Relaxed structures from a DFT study of interstitial H at the Si core of the Frank partial of vacancy type in SiC (P63mc)

They can include metastable forms and reference structures, such as a clean host or a free molecule. Learned potentials proposed many of the starting structures, and made any amorphous part.

The defect in the dipole's cell (C360HSi360, charge -3), relaxed in r2SCAN:
721
Lattice="15.9459 -19.0004 0.0069 16.0182 19.0004 0.1043 0 0 12.3107" pbc="T T T"
Si 21.265 -10.883 0.048
C 15.939 -9.07 0.033
Si 14.181 -8.364 0.027
Si 19.476 -8.431 0.048
C 14.197 -6.486 0.047
C 21.254 -8.995 0.054
Si 24.8 -8.033 0.071
C 19.483 -6.544 0.064
C 24.802 -6.166 0.071
Si 15.984 -5.927 0.06
Si 21.239 -5.857 0.069
C 16.03 -4.058 0.087
C 21.254 -3.996 0.08
C 10.71 -3.71 0.061
Si 17.797 -3.433 0.087
Si 12.549 -3.336 0.09
Si 22.996 -3.301 0.077
C 17.868 -1.563 0.107
C 23.158 -1.418 0.081
Si 16.131 -0.933 0.125
Si 21.358 -0.892 0.095
C 16.107 0.931 0.142
C 21.267 0.931 0.109
H 23.296 0.976 0.116
Si 19.542 1.545 0.116
C 8.986 2.863 0.117
C 14.288 3.411 0.141
C 19.489 3.419 0.11
Si 10.729 3.745 0.144
Si 21.261 3.955 0.099
Si 16.03 4.056 0.124
C 10.687 5.606 0.11
Si 7.116 5.746 0.068
C 21.281 5.832 0.092
C 16.009 5.931 0.106
Si 12.457 6.377 0.11
Si 17.774 6.566 0.098
C 7.128 7.655 0.067
C 12.468 8.255 0.094
C 17.769 8.461 0.086
Si 10.66 8.686 0.088
Si 15.994 9.078 0.088
C 10.664 10.567 0.074
C 12.689 -1.511 0.164
Si 10.979 -0.87 0.218
Si 14.379 1.55 0.175
C 11.036 0.918 0.275
Si 9.216 1.02 0.387
Si 6.345 0.232 1.226
C 8.001 -3.323 1.409
Si 4.456 -2.305 1.433
C 4.494 -0.36 1.366
C 16.791 -16.752 1.495
C 18.623 -14.199 1.532
C 13.245 -14.031 1.525
Si 15.038 -13.487 1.531
C 9.734 -11.1 1.533
Si 13.291 -10.821 1.548
C 7.947 -8.392 1.511
Si 11.516 -8.149 1.546
C 6.167 -5.68 1.485
Si 7.971 -5.228 1.468
C 2.632 -2.904 1.463
Si 0.792 0.324 1.459
C 6.351 2.287 1.486
Si 2.665 2.877 1.486
Si 20.406 -13.518 1.555
C 15.048 -11.565 1.552
C 20.404 -11.586 1.579
Si 18.61 -10.995 1.568
C 18.6 -9.094 1.582
C 13.27 -8.927 1.56
C 23.926 -8.746 1.607
Si 16.832 -8.454 1.578
Si 22.12 -8.301 1.598
C 16.846 -6.565 1.597
C 22.119 -6.436 1.607
C 11.521 -6.266 1.558
Si 18.613 -5.932 1.604
Si 13.34 -5.831 1.588
Si 23.867 -5.702 1.611
C 18.647 -4.062 1.622
C 13.398 -3.982 1.625
C 23.843 -3.888 1.615
Si 15.183 -3.416 1.63
Si 20.401 -3.394 1.621
Si 9.817 -3.013 1.603
Si 25.489 -2.954 1.615
C 29.115 -2.933 1.607
C 20.487 -1.539 1.634
Si 24.225 -1.069 1.619
Si 18.732 -0.93 1.645
C 30.909 -0.306 1.592
C 25.341 0.449 1.629
Si 27.226 0.522 1.623
C 27.39 2.528 1.618
Si 29.199 3.028 1.616
Si 8.033 3.306 1.631
C 22.104 3.341 1.642
Si 23.895 3.769 1.628
Si 18.645 4.048 1.649
C 8.03 5.219 1.618
C 23.94 5.633 1.621
C 18.641 5.928 1.637
Si 25.759 5.995 1.631
Si 9.776 6.099 1.642
Si 15.126 6.537 1.643
Si 20.423 6.491 1.63
C 9.798 7.983 1.628
Si 7.982 8.377 1.609
C 15.123 8.424 1.63
C 20.42 8.381 1.621
Si 23.996 8.713 1.623
Si 13.33 8.946 1.63
Si 18.66 9.071 1.622
C 13.319 10.844 1.616
C 18.644 10.972 1.611
Si 11.51 11.309 1.612
Si 22.204 11.409 1.609
Si 16.861 11.633 1.612
C 11.496 13.222 1.607
C 16.844 13.554 1.6
Si 13.219 14.097 1.605
Si 18.641 14.174 1.59
Si 14.976 16.759 1.59
C 15.272 -1.553 1.665
Si 13.548 -0.914 1.698
C 13.556 0.927 1.725
C 18.673 0.929 1.655
Si 22.165 1.472 1.738
Si 16.948 1.561 1.672
C 11.674 3.322 1.693
C 16.889 3.44 1.662
Si 13.406 3.991 1.677
C 13.37 5.843 1.651
C 9.951 -1.181 1.787
Si 11.82 1.507 1.788
C 8.763 -0.074 2.034
C 7.286 -0.566 2.601
Si 7.182 -2.513 2.903
Si 3.571 0.301 2.938
C 14.054 -16.69 3.046
Si 15.881 -16.102 3.042
Si 8.848 -7.855 3.05
C 8.834 -5.954 3.025
Si 5.316 -4.949 3.018
C 5.349 -3.007 2.98
C 1.726 -0.325 2.984
C 3.591 2.236 3.015
Si 5.406 2.903 3.034
C 15.92 -14.171 3.066
Si 17.717 -13.558 3.075
Si 12.387 -13.3 3.068
C 17.72 -11.635 3.1
C 12.39 -11.38 3.083
Si 15.946 -10.968 3.096
Si 21.265 -10.883 3.126
Si 10.639 -10.574 3.075
C 15.938 -9.071 3.111
C 21.254 -8.995 3.131
C 10.603 -8.679 3.079
Si 14.18 -8.365 3.105
Si 19.475 -8.431 3.126
Si 24.8 -8.033 3.149
C 14.197 -6.486 3.125
C 19.482 -6.545 3.142
C 24.802 -6.166 3.15
Si 15.984 -5.927 3.138
Si 21.238 -5.858 3.146
Si 10.662 -5.574 3.096
C 10.71 -3.71 3.139
Si 28.164 -2.321 3.147
Si 29.974 0.353 3.139
Si 24.413 1.261 3.124
C 5.384 4.872 3.086
Si 7.116 5.745 3.145
C 7.128 7.654 3.145
C 21.306 10.84 3.149
Si 19.542 11.583 3.147
C 14.15 13.496 3.144
C 19.532 13.503 3.131
Si 15.932 14.191 3.138
C 15.909 16.117 3.127
Si 17.733 16.752 3.107
Si 26.521 -5.248 3.153
C 16.03 -4.058 3.164
C 21.252 -3.998 3.158
Si 17.796 -3.433 3.164
Si 12.549 -3.336 3.168
Si 22.993 -3.302 3.155
C 26.492 -3.324 3.153
C 17.866 -1.563 3.183
C 12.689 -1.511 3.241
C 23.15 -1.417 3.159
Si 16.131 -0.932 3.202
Si 21.347 -0.898 3.18
C 28.096 -0.27 3.151
C 16.107 0.932 3.217
C 21.202 0.917 3.226
Si 19.507 1.545 3.206
C 8.986 2.863 3.195
C 24.715 3.097 3.162
Si 26.546 3.314 3.162
C 14.287 3.411 3.218
C 19.485 3.421 3.188
Si 10.729 3.745 3.221
Si 21.258 3.965 3.182
Si 16.03 4.056 3.201
C 26.611 5.249 3.167
C 10.687 5.605 3.188
C 21.279 5.839 3.169
C 16.009 5.931 3.183
Si 23.081 6.31 3.163
Si 12.457 6.377 3.187
Si 17.774 6.567 3.175
C 23.079 8.195 3.161
C 12.468 8.255 3.172
C 17.769 8.461 3.163
Si 10.66 8.686 3.165
Si 21.325 8.944 3.159
Si 15.994 9.078 3.165
C 10.664 10.566 3.151
C 15.976 10.981 3.153
Si 14.176 11.558 3.153
Si 10.979 -0.87 3.296
Si 14.379 1.551 3.251
C 11.036 0.918 3.352
Si 9.216 1.02 3.464
Si 6.345 0.232 4.303
C 4.494 -0.36 4.444
Si 7.971 -5.228 4.546
C 8.001 -3.323 4.487
C 2.632 -2.905 4.54
Si 4.456 -2.305 4.511
Si 0.79 0.324 4.538
C 16.791 -16.753 4.573
C 18.622 -14.199 4.609
C 13.241 -14.035 4.603
Si 15.034 -13.489 4.609
Si 20.406 -13.518 4.632
C 15.047 -11.567 4.63
C 9.734 -11.101 4.61
Si 18.609 -10.996 4.645
Si 13.289 -10.823 4.625
C 13.269 -8.928 4.638
C 7.947 -8.393 4.589
Si 11.515 -8.149 4.623
C 11.521 -6.266 4.636
C 6.167 -5.68 4.563
C 6.351 2.287 4.563
Si 2.664 2.877 4.564
C 20.403 -11.586 4.657
C 18.6 -9.095 4.66
C 23.926 -8.746 4.685
Si 16.832 -8.455 4.656
Si 22.12 -8.301 4.675
C 16.845 -6.566 4.675
C 22.119 -6.437 4.684
Si 18.612 -5.933 4.682
Si 13.34 -5.831 4.665
Si 23.867 -5.701 4.688
C 18.644 -4.064 4.7
C 13.397 -3.982 4.703
C 23.842 -3.888 4.693
Si 15.183 -3.416 4.708
Si 20.397 -3.399 4.7
Si 9.817 -3.013 4.681
Si 25.485 -2.946 4.692
C 29.114 -2.933 4.685
C 15.272 -1.553 4.742
C 20.479 -1.548 4.714
Si 24.211 -1.06 4.697
Si 18.726 -0.931 4.724
C 30.907 -0.306 4.67
C 25.279 0.47 4.675
Si 27.178 0.529 4.687
C 18.652 0.928 4.74
C 27.377 2.522 4.695
Si 29.189 3.023 4.693
Si 8.033 3.306 4.709
C 22.093 3.35 4.719
C 16.886 3.44 4.74
Si 23.882 3.776 4.703
Si 18.641 4.05 4.727
C 8.03 5.219 4.696
C 23.937 5.639 4.702
C 13.37 5.843 4.729
C 18.639 5.93 4.715
Si 25.756 5.993 4.707
Si 9.776 6.098 4.72
Si 15.126 6.537 4.721
Si 20.422 6.495 4.708
C 9.798 7.983 4.706
Si 7.983 8.377 4.686
C 15.123 8.424 4.707
C 20.419 8.384 4.699
Si 23.996 8.712 4.701
Si 13.33 8.945 4.708
Si 18.659 9.072 4.7
C 13.32 10.844 4.694
C 18.644 10.973 4.689
Si 11.51 11.309 4.69
Si 22.204 11.408 4.687
Si 16.861 11.633 4.69
C 11.496 13.221 4.685
C 16.844 13.554 4.678
Si 13.218 14.097 4.683
Si 18.641 14.174 4.667
Si 14.974 16.759 4.668
Si 13.547 -0.914 4.776
C 13.555 0.927 4.802
Si 22.189 1.473 4.75
Si 16.936 1.561 4.755
C 11.674 3.322 4.771
Si 13.406 3.991 4.755
C 9.952 -1.181 4.864
Si 11.819 1.507 4.864
C 8.764 -0.073 5.112
C 7.286 -0.566 5.679
Si 7.182 -2.513 5.98
Si 3.571 0.3 6.015
C 14.05 -16.691 6.122
Si 15.879 -16.104 6.118
C 15.919 -14.172 6.143
Si 12.386 -13.302 6.145
Si 8.848 -7.856 6.127
C 8.834 -5.954 6.103
Si 5.316 -4.949 6.095
C 5.349 -3.007 6.058
C 1.726 -0.325 6.061
C 3.591 2.236 6.093
Si 5.406 2.903 6.112
Si 17.716 -13.559 6.152
C 17.72 -11.636 6.178
C 12.389 -11.381 6.161
Si 15.945 -10.969 6.173
Si 21.265 -10.883 6.203
Si 10.639 -10.575 6.152
C 15.938 -9.072 6.189
C 21.254 -8.996 6.209
C 10.603 -8.679 6.157
Si 14.18 -8.365 6.182
Si 19.475 -8.432 6.204
Si 24.799 -8.034 6.226
C 14.197 -6.487 6.202
C 19.481 -6.546 6.219
C 24.801 -6.167 6.227
Si 15.983 -5.928 6.216
Si 21.238 -5.86 6.224
Si 10.662 -5.574 6.174
Si 26.519 -5.247 6.229
C 16.028 -4.059 6.242
C 21.251 -4.001 6.235
C 10.71 -3.71 6.217
Si 17.795 -3.434 6.242
Si 12.549 -3.336 6.246
Si 22.991 -3.303 6.232
C 26.489 -3.325 6.229
Si 28.159 -2.318 6.224
C 23.143 -1.42 6.235
C 28.076 -0.27 6.222
Si 29.964 0.352 6.213
Si 24.439 1.259 6.221
C 24.709 3.099 6.238
Si 26.541 3.312 6.236
C 5.385 4.872 6.163
C 26.609 5.249 6.244
Si 7.116 5.745 6.223
C 21.276 5.842 6.247
Si 23.079 6.313 6.242
C 7.128 7.654 6.223
C 23.078 8.197 6.24
C 12.469 8.255 6.25
C 17.769 8.462 6.241
Si 10.66 8.686 6.243
Si 21.325 8.945 6.237
Si 15.994 9.078 6.243
C 10.664 10.566 6.229
C 21.306 10.84 6.227
C 15.976 10.981 6.231
Si 14.176 11.558 6.231
Si 19.542 11.583 6.225
C 14.15 13.496 6.222
C 19.532 13.503 6.209
Si 15.932 14.192 6.216
C 15.909 16.117 6.204
Si 17.733 16.752 6.184
C 17.863 -1.566 6.262
C 12.689 -1.511 6.319
Si 16.128 -0.933 6.28
Si 21.345 -0.897 6.251
C 16.097 0.931 6.296
C 21.218 0.918 6.267
Si 19.514 1.545 6.273
Si 14.373 1.551 6.33
C 8.986 2.863 6.272
C 14.285 3.412 6.296
C 19.482 3.421 6.265
Si 10.729 3.745 6.3
Si 21.254 3.967 6.255
Si 16.028 4.057 6.279
C 10.688 5.605 6.266
C 16.008 5.932 6.261
Si 12.457 6.377 6.265
Si 17.774 6.568 6.253
Si 10.979 -0.87 6.373
C 11.037 0.919 6.43
Si 9.216 1.02 6.542
Si 6.345 0.232 7.381
C 4.494 -0.36 7.521
C 16.791 -16.753 7.65
C 6.167 -5.68 7.641
Si 7.971 -5.228 7.624
C 8.001 -3.323 7.564
C 2.632 -2.905 7.618
Si 4.456 -2.305 7.589
Si 0.79 0.325 7.613
C 6.351 2.287 7.641
Si 2.664 2.877 7.64
C 18.622 -14.199 7.687
C 13.24 -14.035 7.68
Si 15.034 -13.489 7.685
Si 20.406 -13.518 7.71
C 15.046 -11.567 7.708
C 20.403 -11.586 7.734
C 9.734 -11.101 7.688
Si 18.609 -10.996 7.723
Si 13.289 -10.823 7.702
C 18.6 -9.095 7.737
C 13.269 -8.928 7.715
Si 16.832 -8.455 7.733
C 7.947 -8.393 7.667
Si 11.515 -8.149 7.701
C 11.521 -6.266 7.714
Si 13.34 -5.831 7.743
C 30.906 -0.306 7.744
Si 18.641 14.174 7.745
Si 14.974 16.759 7.744
C 23.926 -8.746 7.763
Si 22.12 -8.301 7.753
C 16.845 -6.566 7.752
C 22.119 -6.437 7.762
Si 18.612 -5.933 7.76
Si 23.867 -5.701 7.766
C 18.644 -4.064 7.778
C 13.397 -3.982 7.781
C 23.842 -3.888 7.77
Si 15.183 -3.416 7.786
Si 20.397 -3.399 7.775
Si 9.817 -3.013 7.759
Si 25.484 -2.946 7.768
C 29.114 -2.933 7.76
C 15.272 -1.553 7.821
C 20.478 -1.548 7.786
Si 24.21 -1.059 7.77
Si 18.725 -0.931 7.799
C 25.276 0.472 7.775
Si 27.175 0.529 7.762
C 18.648 0.928 7.807
Si 22.184 1.473 7.791
Si 16.934 1.561 7.827
C 27.376 2.522 7.771
Si 29.188 3.023 7.768
Si 8.033 3.306 7.787
C 11.674 3.322 7.849
C 22.092 3.35 7.79
C 16.885 3.441 7.817
Si 23.881 3.775 7.779
Si 13.406 3.991 7.833
Si 18.641 4.05 7.803
C 8.03 5.218 7.773
C 23.936 5.638 7.78
C 13.37 5.843 7.807
C 18.639 5.93 7.793
Si 25.756 5.992 7.784
Si 9.776 6.098 7.797
Si 15.126 6.537 7.799
Si 20.422 6.495 7.786
C 9.798 7.983 7.784
Si 7.983 8.377 7.764
C 15.123 8.424 7.785
C 20.419 8.384 7.778
Si 23.996 8.712 7.779
Si 13.33 8.945 7.785
Si 18.659 9.072 7.778
C 13.319 10.844 7.772
C 18.644 10.973 7.767
Si 11.51 11.309 7.767
Si 22.204 11.408 7.765
Si 16.861 11.634 7.767
C 11.496 13.221 7.761
C 16.844 13.554 7.756
Si 13.218 14.097 7.759
C 9.952 -1.181 7.942
Si 13.547 -0.914 7.855
C 13.555 0.928 7.883
Si 11.819 1.507 7.944
C 8.764 -0.073 8.189
C 7.286 -0.566 8.756
C 5.349 -3.007 9.136
Si 7.182 -2.513 9.058
C 1.726 -0.325 9.138
Si 3.571 0.301 9.092
C 14.054 -16.69 9.197
Si 15.881 -16.102 9.194
C 15.92 -14.171 9.22
Si 17.717 -13.559 9.229
Si 12.386 -13.301 9.222
C 12.389 -11.381 9.238
Si 10.639 -10.575 9.229
C 10.603 -8.679 9.234
Si 8.848 -7.855 9.205
C 8.834 -5.954 9.181
Si 5.316 -4.949 9.173
C 3.591 2.236 9.17
Si 5.406 2.903 9.189
C 5.384 4.872 9.241
C 17.72 -11.635 9.256
Si 15.946 -10.968 9.25
Si 21.265 -10.883 9.281
C 15.938 -9.071 9.266
C 21.254 -8.995 9.287
Si 14.18 -8.365 9.259
Si 19.475 -8.431 9.281
Si 24.8 -8.033 9.304
C 14.197 -6.486 9.28
C 19.482 -6.545 9.297
C 24.801 -6.166 9.304
Si 15.984 -5.927 9.293
Si 21.238 -5.858 9.302
Si 10.662 -5.574 9.252
Si 26.52 -5.247 9.306
C 16.03 -4.058 9.32
C 21.252 -3.998 9.313
C 10.71 -3.71 9.294
Si 17.796 -3.433 9.32
Si 12.549 -3.336 9.323
Si 22.992 -3.302 9.308
C 26.491 -3.324 9.305
Si 28.164 -2.321 9.3
C 17.866 -1.564 9.341
C 23.148 -1.416 9.312
Si 21.345 -0.897 9.32
C 28.093 -0.27 9.292
Si 29.973 0.353 9.287
C 21.192 0.917 9.304
Si 24.401 1.261 9.325
Si 19.501 1.546 9.337
C 24.712 3.096 9.315
Si 26.544 3.312 9.31
C 19.483 3.421 9.341
Si 21.256 3.967 9.328
C 26.61 5.248 9.321
C 10.687 5.605 9.344
Si 7.116 5.745 9.3
C 21.278 5.84 9.325
C 16.009 5.931 9.34
Si 23.081 6.31 9.321
Si 12.457 6.377 9.343
Si 17.774 6.567 9.331
C 7.128 7.655 9.3
C 23.079 8.195 9.318
C 12.468 8.255 9.327
C 17.769 8.462 9.319
Si 10.66 8.686 9.321
Si 21.325 8.944 9.315
Si 15.994 9.078 9.321
C 10.664 10.566 9.307
C 21.306 10.84 9.305
C 15.976 10.981 9.309
Si 14.176 11.558 9.308
Si 19.542 11.583 9.303
C 14.15 13.496 9.299
C 19.532 13.503 9.287
Si 15.932 14.192 9.293
C 15.909 16.117 9.281
Si 17.733 16.752 9.262
C 12.689 -1.511 9.397
Si 16.13 -0.932 9.359
C 16.106 0.932 9.377
Si 14.378 1.551 9.41
C 8.986 2.863 9.35
C 14.287 3.411 9.375
Si 10.729 3.745 9.377
Si 16.03 4.056 9.357
Si 10.979 -0.87 9.451
C 11.036 0.918 9.509
Si 9.216 1.02 9.62
Si 6.345 0.232 10.459
C 8.001 -3.323 10.642
C 4.494 -0.36 10.599
C 16.791 -16.752 10.727
C 7.947 -8.392 10.744
C 6.167 -5.68 10.718
Si 7.971 -5.228 10.701
C 2.632 -2.904 10.696
Si 4.456 -2.305 10.666
Si 0.792 0.324 10.691
C 6.351 2.287 10.718
Si 2.665 2.877 10.718
C 18.623 -14.199 10.764
C 13.244 -14.031 10.758
Si 15.038 -13.487 10.762
Si 20.406 -13.518 10.787
C 15.048 -11.565 10.785
C 20.404 -11.586 10.812
C 9.734 -11.1 10.765
Si 18.61 -10.995 10.8
Si 13.29 -10.821 10.779
C 18.6 -9.094 10.815
C 13.269 -8.927 10.792
C 23.926 -8.746 10.84
Si 16.832 -8.454 10.811
Si 22.12 -8.301 10.831
Si 11.516 -8.149 10.778
C 16.846 -6.565 10.83
C 22.119 -6.436 10.84
C 11.521 -6.266 10.791
Si 18.613 -5.932 10.837
Si 13.34 -5.831 10.82
Si 23.867 -5.701 10.843
C 23.843 -3.888 10.847
Si 9.817 -3.013 10.836
Si 25.488 -2.951 10.845
C 29.115 -2.933 10.839
Si 24.22 -1.067 10.848
C 30.909 -0.306 10.822
C 25.333 0.451 10.825
Si 27.222 0.522 10.827
Si 22.161 1.472 10.786
C 27.388 2.527 10.848
Si 29.198 3.027 10.845
Si 7.982 8.377 10.842
C 13.319 10.844 10.849
C 18.644 10.972 10.844
Si 11.51 11.309 10.845
Si 22.204 11.409 10.842
Si 16.861 11.633 10.845
C 11.496 13.222 10.839
C 16.844 13.554 10.833
Si 13.219 14.097 10.837
Si 18.641 14.174 10.823
Si 14.976 16.759 10.822
C 18.647 -4.062 10.855
C 13.398 -3.982 10.858
Si 15.183 -3.416 10.863
Si 20.401 -3.395 10.854
C 15.273 -1.553 10.899
C 20.487 -1.54 10.867
Si 13.548 -0.914 10.932
Si 18.731 -0.93 10.878
C 18.671 0.929 10.894
Si 16.947 1.561 10.911
Si 8.033 3.306 10.864
C 11.674 3.322 10.927
C 22.101 3.342 10.866
C 16.889 3.44 10.896
Si 23.893 3.767 10.854
Si 13.406 3.991 10.911
Si 18.644 4.049 10.882
C 8.03 5.219 10.851
C 23.939 5.632 10.861
C 13.37 5.843 10.885
C 18.641 5.929 10.871
Si 25.758 5.995 10.859
Si 9.776 6.099 10.875
Si 15.126 6.537 10.877
Si 20.423 6.491 10.865
C 9.798 7.983 10.861
C 15.123 8.424 10.863
C 20.42 8.382 10.856
Si 23.996 8.712 10.857
Si 13.33 8.946 10.863
Si 18.66 9.071 10.856
C 9.951 -1.181 11.02
C 13.556 0.927 10.96
Si 11.82 1.507 11.021
C 8.764 -0.074 11.267
C 7.286 -0.566 11.834
Si 7.182 -2.513 12.136
C 5.349 -3.007 12.213
C 1.726 -0.325 12.216
Si 3.571 0.301 12.17
C 3.591 2.236 12.248
C 14.055 -16.689 12.277
Si 15.882 -16.101 12.273
C 15.921 -14.17 12.298
Si 17.718 -13.558 12.307
Si 12.396 -13.292 12.3
C 17.721 -11.635 12.333
C 12.393 -11.376 12.316
Si 15.946 -10.968 12.328
Si 10.64 -10.574 12.307
C 10.603 -8.679 12.312
Si 8.848 -7.855 12.283
C 8.834 -5.954 12.258
Si 10.662 -5.574 12.329
Si 5.316 -4.949 12.251
Si 5.406 2.903 12.267
C 5.385 4.872 12.319
Si 17.733 16.752 12.34
Si 26.521 -5.248 12.384
C 26.492 -3.324 12.384
Si 28.166 -2.321 12.379
C 28.098 -0.269 12.377
Si 29.976 0.353 12.368
Si 24.72 1.263 12.384
C 24.743 3.096 12.394
Si 26.579 3.348 12.391
C 26.621 5.264 12.399
Si 23.082 6.31 12.397
C 23.079 8.195 12.395
Si 21.325 8.945 12.392
C 21.306 10.84 12.383
C 15.976 10.981 12.386
Si 14.176 11.558 12.386
Si 19.542 11.583 12.38
C 14.15 13.496 12.377
C 19.532 13.503 12.364
Si 15.932 14.191 12.371
C 15.909 16.117 12.359
